Relaxed crystal structures

KLiBr2 (Cmcm), relaxed in r2SCAN+rVV10:
{"group": "Cmcm", "cell": {"a": 4.249, "b": 14.444, "c": 7.457}, "sites": [["K", "4c", 0, 0.3799, 0.25], ["Li", "4c", 0, 0.1151, 0.25], ["Br", "4a", 0, 0, 0], ["Br", "4c", 0, 0.7077, 0.25]]}

KNaBr2 (R-3m), relaxed in r2SCAN+rVV10:
{"group": "R-3m", "cell": {"a": 4.373, "c": 21.781}, "sites": [["K", "3a", 0, 0, 0], ["Na", "3b", 0, 0, 0.5], ["Br", "6c", 0, 0, 0.2412]]}

RbKH2 (R-3m), relaxed in r2SCAN:
{"group": "R-3m", "cell": {"a": 4.118, "c": 20.262}, "sites": [["K", "3a", 0, 0, 0], ["Rb", "3b", 0, 0, 0.5], ["H", "6c", 0, 0, 0.2543]]}

KNaH2 (Fd-3m), relaxed in r2SCAN+rVV10:
{"group": "Fd-3m", "origin": 2, "cell": {"a": 10.42}, "sites": [["K", "16c", 0, 0, 0], ["Na", "16d", 0.5, 0.5, 0.5], ["H", "32e", 0.26, 0.26, 0.26]]}

KNaH2 (I-4m2), relaxed in r2SCAN+rVV10:
{"group": "I-4m2", "cell": {"a": 3.399, "c": 12.382}, "sites": [["K", "2a", 0, 0, 0], ["Na", "2c", 0, 0.5, 0.25], ["H", "4e", 0, 0, 0.3711]]}
